Relaxed structures from a DFT study of interstitial Li at the I2 stacking fault on (0001) in CdS (P63mc)

They can include metastable forms and reference structures, such as a clean host or a free molecule. Learned potentials proposed many of the starting structures, and made any amorphous part.

A guest at one site (Cd96LiS96, charge +1), relaxed in r2SCAN:
193
Lattice="12.4917 -7.2121 0 0 14.4242 0 -2.082 -1.202 27.0713" pbc="T T T"
Cd 6.251 -3.608 0.001
Cd 10.415 -3.611 0.005
Cd 4.168 -0.004 0.005
Cd 8.334 -0.004 -0.002
Cd 2.085 3.603 0.005
Cd 6.25 3.603 0.005
Cd 10.416 3.603 0.002
Cd 0.005 7.209 0.002
Cd 4.168 7.211 -0.002
Cd 8.333 7.211 0.002
Cd 2.085 10.816 0.004
Cd 0.002 14.42 0.001
S 6.247 -3.607 2.548
S 0.004 -0.003 2.549
S 8.329 -0.002 2.546
S 10.415 3.604 2.548
S 0.003 7.207 2.548
S 4.167 7.207 2.546
S 8.333 7.211 2.548
S 10.415 -3.611 2.551
S 4.165 -0.002 2.552
S 2.085 3.602 2.552
S 6.247 3.602 2.552
S 2.085 10.818 2.551
Cd 10.415 -6.015 3.381
Cd 4.167 -2.405 3.381
Cd 8.332 -2.407 3.37
Cd 2.084 1.199 3.381
Cd 6.248 1.197 3.379
Cd 10.412 1.199 3.369
Cd 0.004 4.804 3.381
Cd 4.165 4.805 3.38
Cd 8.33 4.805 3.37
Cd 2.085 8.412 3.37
Cd 6.248 8.411 3.369
Cd 0.003 12.02 3.381
S 10.416 -6.016 5.934
S 4.167 -2.402 5.934
S 8.332 -2.408 5.921
S 2.084 1.199 5.936
S 6.245 1.196 5.933
S 10.412 1.199 5.921
S 0.007 4.803 5.934
S 4.162 4.804 5.933
S 8.328 4.804 5.921
S 2.084 8.413 5.921
S 6.248 8.411 5.921
S 0.001 12.022 5.934
Cd 6.251 -3.61 6.741
Cd 10.411 -3.609 6.745
Cd 8.333 -0.005 6.742
Cd 6.249 3.603 6.743
Cd 10.409 3.602 6.742
Cd 0.002 7.212 6.741
Cd 4.166 7.212 6.742
Cd 8.327 7.207 6.741
Cd 2.084 10.814 6.744
Cd 0.006 -0.001 6.765
Cd 4.163 -0.001 6.763
Cd 2.084 3.599 6.763
S 6.257 -3.612 9.298
S 10.414 -3.61 9.302
S 0.009 0 9.329
S 4.161 0 9.328
S 8.337 -0.009 9.298
S 2.085 3.596 9.329
S 6.248 3.602 9.301
S 10.405 3.6 9.298
S 0.004 7.217 9.297
S 4.165 7.217 9.298
S 8.324 7.203 9.297
S 2.085 10.816 9.302
Cd 10.399 -6.015 10.105
Cd 4.174 -2.419 10.104
Cd 8.333 -2.409 10.124
Cd 2.085 1.199 10.141
Cd 6.263 1.198 10.104
Cd 10.413 1.199 10.121
Cd -0.003 4.818 10.104
Cd 4.173 4.817 10.104
Cd 8.328 4.804 10.123
Cd 2.085 8.413 10.124
Cd 6.249 8.411 10.121
Cd -0.004 12.005 10.105
S 10.386 -6.027 12.668
S 4.194 -2.427 12.668
S 8.337 -2.41 12.682
S 6.28 1.186 12.668
S 10.415 1.199 12.679
S 0.001 4.836 12.668
S 4.173 4.836 12.668
S 8.329 4.802 12.681
S 2.087 8.414 12.681
S 6.251 8.41 12.679
S -0.02 11.997 12.669
S 2.088 1.198 12.772
Cd 2.087 -1.313 13.444
Cd -0.088 2.454 13.444
Cd 4.262 2.454 13.444
Cd 8.316 -4.807 13.519
Cd 6.26 -1.211 13.513
Cd 10.401 -1.194 13.518
Cd 8.349 2.406 13.519
Cd 2.087 6.016 13.514
Cd 6.264 6.017 13.519
Cd 10.406 6.001 13.514
Cd 0.002 9.595 13.519
Cd 4.172 9.595 13.518
Li 2.088 1.198 15.226
S 2.089 -1.124 16.048
S 0.078 2.359 16.048
S 4.099 2.359 16.048
S 8.363 -4.833 16.069
S 6.289 -1.228 16.063
S 10.448 -1.221 16.069
S 8.306 2.378 16.069
S 2.088 6.048 16.064
S 6.22 5.991 16.069
S 10.379 5.984 16.064
S 0.004 9.647 16.07
S 4.174 9.646 16.069
Cd 6.286 -3.63 16.924
Cd 10.433 -3.62 16.912
Cd 8.367 -0.025 16.925
Cd 6.237 3.592 16.913
Cd 10.383 3.582 16.924
Cd 0.006 7.245 16.924
Cd 4.17 7.245 16.925
Cd 8.301 7.188 16.924
Cd 2.09 10.832 16.913
Cd -0.093 -0.062 16.999
Cd 4.27 -0.061 17
Cd 2.088 3.716 17.001
S 10.427 -3.616 19.447
S 6.24 3.596 19.448
S 2.088 10.827 19.448
S 6.259 -3.612 19.462
S -0.003 -0.008 19.505
S 4.177 -0.008 19.505
S 8.339 -0.009 19.462
S 2.087 3.612 19.506
S 10.407 3.6 19.462
S 0.008 7.216 19.462
S 4.167 7.216 19.463
S 8.328 7.203 19.462
Cd 8.34 -4.817 20.305
Cd 2.087 -1.214 20.334
Cd 6.273 -1.219 20.33
Cd 10.423 -1.209 20.306
Cd -0.002 2.404 20.335
Cd 4.177 2.405 20.334
Cd 8.327 2.395 20.306
Cd 2.087 6.033 20.331
Cd 6.244 6.004 20.306
Cd 10.393 5.993 20.33
Cd 0.004 9.62 20.306
Cd 4.171 9.621 20.306
S 8.337 -4.812 22.845
S 10.418 -1.208 22.846
S 8.33 2.4 22.846
S 6.249 6.004 22.846
S 0.007 9.616 22.845
S 4.169 9.616 22.846
S 2.088 -1.206 22.865
S 6.255 -1.208 22.863
S 0.006 2.4 22.866
S 4.171 2.401 22.866
S 2.088 6.011 22.864
S 10.412 6.004 22.863
Cd 6.254 -3.616 23.694
Cd 10.412 -3.608 23.7
Cd 0.002 -0.006 23.703
Cd 4.173 -0.006 23.702
Cd 8.34 -0.002 23.693
Cd 2.088 3.606 23.702
Cd 6.255 3.605 23.701
Cd 10.414 3.597 23.694
Cd 0.001 7.214 23.695
Cd 4.174 7.214 23.694
Cd 8.328 7.21 23.693
Cd 2.088 10.81 23.7
S 6.252 -3.611 26.237
S 10.413 -3.609 26.24
S 0.003 -0.004 26.243
S 4.168 -0.004 26.243
S 8.334 -0.002 26.236
S 2.086 3.603 26.243
S 6.251 3.603 26.241
S 10.414 3.602 26.236
S 0.003 7.211 26.237
S 4.169 7.21 26.236
S 8.332 7.21 26.235
S 2.086 10.815 26.24

A guest at one site (Cd96LiS96, charge +1), relaxed in r2SCAN:
193
Lattice="12.4917 -7.2121 0 0 14.4242 0 -2.082 -1.202 27.0713" pbc="T T T"
Cd 10.416 -3.607 -0.002
Cd 0.007 -0.002 -0.002
Cd 2.086 3.603 0.004
S 6.25 -3.609 2.537
S 8.332 -0.003 2.537
S 10.414 3.603 2.537
S 8.331 7.209 2.536
S 2.086 10.815 2.537
S 10.419 -3.605 2.552
S 0.009 -0.001 2.551
S 4.163 0 2.551
S 2.086 3.603 2.56
S 6.245 3.606 2.551
S 0.004 7.203 2.551
S 4.168 7.203 2.551
Cd 10.411 -6.015 3.357
Cd 4.168 -2.41 3.357
Cd 8.33 -2.406 3.358
Cd 2.086 1.202 3.385
Cd 6.252 1.198 3.357
Cd 10.412 1.2 3.357
Cd 0.007 4.804 3.386
Cd 4.166 4.804 3.385
Cd 8.334 4.806 3.358
Cd 2.086 8.414 3.357
Cd 6.252 8.412 3.358
Cd 0.004 12.015 3.359
S 10.408 -6.017 5.914
S 4.168 -2.414 5.914
S 8.327 -2.404 5.914
S 6.255 1.195 5.914
S 10.409 1.201 5.914
S 8.338 4.808 5.914
S 2.086 8.417 5.914
S 6.255 8.413 5.914
S 0.005 12.011 5.914
S 2.086 1.202 5.952
S 0.008 4.802 5.953
S 4.165 4.803 5.952
Cd 6.25 -3.61 6.739
Cd 10.398 -3.616 6.724
Cd -0.009 -0.014 6.724
Cd 4.181 -0.014 6.724
Cd 8.335 -0.005 6.742
Cd 6.266 3.597 6.724
Cd 10.414 3.602 6.739
Cd 0.002 7.225 6.724
Cd 4.17 7.225 6.724
Cd 8.329 7.207 6.742
Cd 2.087 10.818 6.742
Cd 2.087 3.602 6.758
S 6.251 -3.61 9.297
S 10.385 -3.625 9.286
S -0.024 -0.022 9.286
S 4.197 -0.022 9.286
S 8.339 -0.008 9.299
S 6.281 3.586 9.286
S 10.415 3.602 9.297
S 0.003 7.242 9.286
S 4.17 7.242 9.286
S 8.326 7.204 9.299
S 2.087 10.822 9.299
S 2.087 3.602 9.386
Cd 10.402 -6.021 10.131
Cd 4.173 -2.424 10.133
Cd 8.316 -2.403 10.132
Cd 2.087 1.091 10.051
Cd 6.263 1.191 10.13
Cd 10.402 1.21 10.133
Cd 8.348 4.808 10.133
Cd -0.088 4.858 10.051
Cd 4.261 4.858 10.051
Cd 2.086 8.424 10.131
Cd 6.262 8.421 10.133
Cd 0.001 12.001 10.133
Li 2.087 3.602 11.838
S 10.375 -6.038 12.68
S 4.173 -2.374 12.684
S 8.363 -2.428 12.683
S 6.291 1.175 12.68
S 10.447 1.182 12.684
S 2.087 1.279 12.657
S 0.076 4.763 12.656
S 4.099 4.763 12.657
S 8.306 4.783 12.684
S 6.22 8.394 12.684
S 2.087 8.456 12.681
S 0.003 12.051 12.684
Cd 8.298 -4.829 13.539
Cd 2.089 -1.188 13.527
Cd 6.284 -1.228 13.539
Cd 10.433 -1.217 13.526
Cd 8.368 2.382 13.539
Cd 6.236 5.995 13.527
Cd 10.384 5.984 13.539
Cd 4.172 9.649 13.539
Cd 0.002 9.65 13.539
Cd -0.094 2.342 13.606
Cd 4.269 2.342 13.606
Cd 2.087 6.121 13.606
S 8.324 -4.818 16.078
S 2.086 -1.184 16.063
S 6.26 -1.209 16.078
S 10.433 -1.216 16.062
S -0.003 2.396 16.112
S 4.175 2.397 16.112
S 8.339 2.394 16.078
S 2.086 6.015 16.112
S 6.231 5.996 16.063
S 10.404 6.004 16.078
S 0.006 9.623 16.078
S 4.166 9.622 16.078
Cd 6.25 -3.61 16.936
Cd 10.393 -3.61 16.942
Cd -0.006 -0.021 16.942
Cd 4.179 -0.021 16.942
Cd 8.347 -0.012 16.921
Cd 2.085 3.603 16.938
Cd 6.271 3.602 16.943
Cd 10.414 3.603 16.936
Cd -0.006 7.227 16.943
Cd 4.178 7.226 16.943
Cd 8.317 7.2 16.921
Cd 2.086 10.832 16.922
S 6.25 -3.609 19.473
S 10.411 -3.609 19.476
S 0.003 -0.006 19.476
S 4.17 -0.007 19.476
S 8.337 -0.006 19.461
S 2.086 3.603 19.473
S 6.254 3.603 19.476
S 10.414 3.603 19.473
S 0.002 7.212 19.476
S 4.171 7.211 19.477
S 8.328 7.206 19.461
S 2.086 10.82 19.462
Cd 8.329 -4.817 20.312
Cd 2.086 -1.206 20.318
Cd 6.257 -1.205 20.313
Cd 10.413 -1.205 20.318
Cd 0.003 2.4 20.313
Cd 4.17 2.4 20.312
Cd 8.336 2.395 20.312
Cd 2.086 6.008 20.312
Cd 6.252 6.007 20.319
Cd 10.408 6.007 20.312
Cd 0.007 9.619 20.313
Cd 4.165 9.619 20.312
S 8.333 -4.813 22.854
S 2.085 -1.203 22.859
S 6.251 -1.204 22.855
S 10.415 -1.206 22.858
S 0.004 2.401 22.854
S 4.167 2.401 22.854
S 8.333 2.399 22.854
S 2.085 6.006 22.854
S 6.251 6.008 22.86
S 10.413 6.009 22.854
S 0.005 9.614 22.856
S 4.167 9.615 22.854
Cd 6.251 -3.609 23.687
Cd 10.414 -3.611 23.692
Cd 0.003 -0.002 23.692
Cd 4.169 -0.002 23.691
Cd 8.333 -0.004 23.691
Cd 2.085 3.603 23.692
Cd 6.25 3.601 23.687
Cd 10.414 3.605 23.686
Cd 0.005 7.209 23.691
Cd 4.166 7.21 23.687
Cd 8.333 7.21 23.695
Cd 2.086 10.817 23.691
S 6.253 -3.611 26.234
S 10.416 -3.611 26.24
S 0.004 0 26.24
S 4.166 -0.001 26.239
S 8.335 -0.004 26.237
S 2.083 3.602 26.239
S 6.247 3.601 26.234
S 10.414 3.607 26.234
S 0.004 7.207 26.239
S 4.165 7.208 26.235
S 8.334 7.211 26.241
S 2.086 10.819 26.237
Cd 4.169 -4.811 27.057
Cd 2.084 -1.202 27.068
Cd 6.25 -1.205 27.056
Cd 4.166 2.403 27.068
Cd 8.332 2.402 27.057
Cd -2.077 6.004 27.068
Cd 2.086 6.005 27.068
Cd 6.249 6.007 27.056
Cd 0.003 9.614 27.056
